Relaxed crystal structures

SrAl2O(BO3)2 (R32), relaxed in PBE0:
{"group": "R32", "cell": {"a": 4.898, "c": 24.169}, "sites": [["Sr", "3a", 0, 0, 0], ["Al", "6c", 0, 0, 0.4307], ["B", "6c", 0, 0, 0.2648], ["O", "3b", 0, 0, 0.5], ["O", "18f", 0.6083, 0.5787, 0.0661]]}

SrBeAl(BO3)2F (R3), relaxed in r2SCAN:
{"group": "R3", "cell": {"a": 4.875, "c": 22.714}, "sites": [["Sr", "3a", 0, 0, 0], ["Al", "3a", 0, 0, 0.4415], ["F", "3a", 0, 0, 0.5165], ["Be", "3a", 0, 0, 0.5908], ["B", "3a", 0, 0, 0.7508], ["B", "3a", 0, 0, 0.2747], ["O", "9b", 0.6273, 0.5928, 0.0828], ["O", "9b", 0.5547, 0.5726, 0.9445]]}

Sr4Be2Al6O3(BO3)8 (R32), relaxed in r2SCAN:
{"group": "R32", "cell": {"a": 9.746, "c": 24.214}, "sites": [["Sr", "3a", 0, 0, 0], ["Sr", "9d", 0.5018, 0, 0], ["Be", "6c", 0, 0, 0.4034], ["Al", "18f", 0.502, -0.0001, 0.4307], ["B", "6c", 0, 0, 0.2636], ["B", "18f", 0.4942, -0.0054, 0.2658], ["O", "9e", 0.5005, 0, 0.5], ["O", "18f", 0.204, 0.7118, 0.0639], ["O", "18f", 0.6908, 0.2067, 0.0672], ["O", "18f", 0.1979, 0.2161, 0.0658], ["O", "18f", 0.6956, 0.7074, 0.0656]]}

Sr4BeAl7O3(BO3)8F (R3), relaxed in r2SCAN:
{"group": "R3", "cell": {"a": 9.781, "c": 23.807}, "sites": [["Sr", "3a", 0, 0, 0], ["Sr", "9b", 0.4951, -0.0128, -0.0044], ["Be", "3a", 0, 0, 0.4161], ["F", "3a", 0, 0, 0.4886], ["Al", "3a", 0, 0, 0.5609], ["Al", "9b", 0.4994, -0.0048, 0.4244], ["Al", "9b", 0.0058, 0.498, 0.5649], ["B", "3a", 0, 0, 0.2586], ["B", "3a", 0, 0, 0.7249], ["B", "9b", 0.5048, 0.9982, 0.2582], ["B", "9b", -0.0067, 0.4942, 0.7315], ["O", "9b", 0.4914, -0.0164, 0.4947], ["O", "9b", 0.2058, 0.7133, 0.0626], ["O", "9b", 0.6942, 0.2092, 0.056], ["O", "9b", 0.1989, 0.2174, 0.0634], ["O", "9b", 0.6974, 0.7096, 0.0602], ["O", "9b", 0.6992, 0.1847, 0.9202], ["O", "9b", 0.218, 0.7064, 0.9283], ["O", "9b", 0.2104, 0.1984, 0.9325], ["O", "9b", 0.712, 0.6886, 0.9281]]}

SrAl2O(BO3)2 (P312), relaxed in r2SCAN:
{"group": "P312", "cell": {"a": 4.914, "c": 8.007}, "sites": [["Sr", "1a", 0, 0, 0], ["Al", "2h", "1/3", "2/3", 0.2904], ["B", "2i", "2/3", "1/3", 0.2049], ["O", "1d", "1/3", "2/3", 0.5], ["O", "6l", 0.6075, 0.5777, 0.1971]]}

SrAl2O(BO3)2 (P6322), relaxed in r2SCAN:
{"group": "P6_322", "cell": {"a": 4.913, "c": 16.013}, "sites": [["Sr", "2d", "1/3", "2/3", 0.75], ["Al", "4e", 0, 0, 0.1048], ["B", "4f", "1/3", "2/3", 0.1475], ["O", "2a", 0, 0, 0], ["O", "12i", 0.2743, 0.9112, 0.1514]]}

SrAl2O(BO3)2 (P-6), relaxed in r2SCAN:
{"group": "P-6", "cell": {"a": 4.901, "c": 8.047}, "sites": [["Sr", "1a", 0, 0, 0], ["Al", "2h", "1/3", "2/3", 0.2914], ["B", "2i", "2/3", "1/3", 0.206], ["O", "1d", "1/3", "2/3", 0.5], ["O", "6l", 0.6094, 0.5797, 0.1983]]}

Sr4Be2Al6O3(BO3)8 (R32), relaxed in PBE0:
{"group": "R32", "cell": {"a": 9.731, "c": 24.297}, "sites": [["Sr", "3a", 0, 0, 0], ["Sr", "9d", 0.5016, 0, 0], ["Be", "6c", 0, 0, 0.4035], ["Al", "18f", 0.502, -0.0002, 0.431], ["B", "6c", 0, 0, 0.2633], ["B", "18f", 0.4942, -0.0055, 0.2655], ["O", "9e", 0.5008, 0, 0.5], ["O", "18f", 0.2038, 0.7117, 0.0639], ["O", "18f", 0.6906, 0.2066, 0.0674], ["O", "18f", 0.1977, 0.2161, 0.0661], ["O", "18f", 0.6953, 0.7073, 0.066]]}

SrBeSiO(BO3)2 (R3), relaxed in r2SCAN:
{"group": "R3", "cell": {"a": 4.843, "c": 22.519}, "sites": [["Sr", "3a", 0, 0, 0], ["Si", "3a", 0, 0, 0.458], ["O", "3a", 0, 0, 0.5264], ["Be", "3a", 0, 0, 0.5967], ["B", "3a", 0, 0, 0.7639], ["B", "3a", 0, 0, 0.2888], ["O", "9b", 0.5922, 0.5733, 0.0952], ["O", "9b", 0.4724, 0.4845, 0.9597]]}

MgBeSiO(BO3)2 (R3), relaxed in r2SCAN:
{"group": "R3", "cell": {"a": 4.595, "c": 21.116}, "sites": [["Mg", "3a", 0, 0, 0], ["Si", "3a", 0, 0, 0.4475], ["O", "3a", 0, 0, 0.5202], ["Be", "3a", 0, 0, 0.5952], ["B", "3a", 0, 0, 0.7493], ["B", "3a", 0, 0, 0.2876], ["O", "9b", 0.6382, 0.6173, 0.0821], ["O", "9b", 0.3655, 0.3861, 0.9572]]}
